Relaxed structures from a DFT study of gaseous TiCl3; name: titanium trichloride

They can include metastable forms and fragments. An ion may have rearranged or come apart. Learned potentials proposed many of the starting structures.

The cation of TiCl3 (3 Cl and 1 Ti atoms, charge +1, singlet), relaxed in ωB97X-D3(BJ):
4
pbc="F F F"
Ti -0.145 -0.004 0.414
Cl 0.5 -1.954 0.002
Cl -1.774 0.569 -0.772
Cl 1.419 1.389 0.356

The anion of TiCl3 (3 Cl and 1 Ti atoms, charge -1, triplet), relaxed in ωB97X-D3(BJ):
4
pbc="F F F"
Ti -0.065 0.02 -0.026
Cl 0.636 -2.214 0.163
Cl -2.186 0.66 -0.748
Cl 1.615 1.534 0.611
